Relaxed crystal structures

CaMg5Sb4 (P-3m1), relaxed in r2SCAN+rVV10:
{"group": "P-3m1", "cell": {"a": 4.599, "c": 14.754}, "sites": [["Ca", "1a", 0, 0, 0], ["Mg", "1b", 0, 0, 0.5], ["Mg", "2d", "1/3", "2/3", 0.1907], ["Mg", "2d", "1/3", "2/3", 0.6771], ["Sb", "2d", "1/3", "2/3", 0.3888], ["Sb", "2d", "1/3", "2/3", 0.8741]]}

Na4CaSb2 (R-3m), relaxed in r2SCAN+rVV10:
{"group": "R-3m", "cell": {"a": 5.182, "c": 25.346}, "sites": [["Ca", "3a", 0, 0, 0], ["Sb", "6c", 0, 0, 0.2614], ["Na", "6c", 0, 0, 0.3975], ["Na", "6c", 0, 0, 0.1361]]}

CaCd2Sb2 (P63/mmc), relaxed in r2SCAN+rVV10:
{"group": "P6_3/mmc", "cell": {"a": 4.622, "c": 15.688}, "sites": [["Ca", "2b", 0, 0, 0.25], ["Sb", "4f", "1/3", "2/3", 0.1284], ["Cd", "4f", "1/3", "2/3", 0.9392]]}

CaMg5Sb4 (I-4m2), relaxed in r2SCAN+rVV10:
{"group": "I-4m2", "cell": {"a": 4.509, "c": 28.118}, "sites": [["Ca", "2a", 0, 0, 0], ["Sb", "4e", 0, 0, 0.189], ["Sb", "4e", 0, 0, 0.4356], ["Mg", "2c", 0, 0.5, 0.25], ["Mg", "4f", 0, 0.5, 0.1266], ["Mg", "4f", 0, 0.5, 0.8706]]}

Rb4CaSb2 (R-3m), relaxed in r2SCAN+rVV10:
{"group": "R-3m", "cell": {"a": 6.413, "c": 31.993}, "sites": [["Ca", "3a", 0, 0, 0], ["Sb", "6c", 0, 0, 0.0926], ["Rb", "6c", 0, 0, 0.4136], ["Rb", "6c", 0, 0, 0.2079]]}
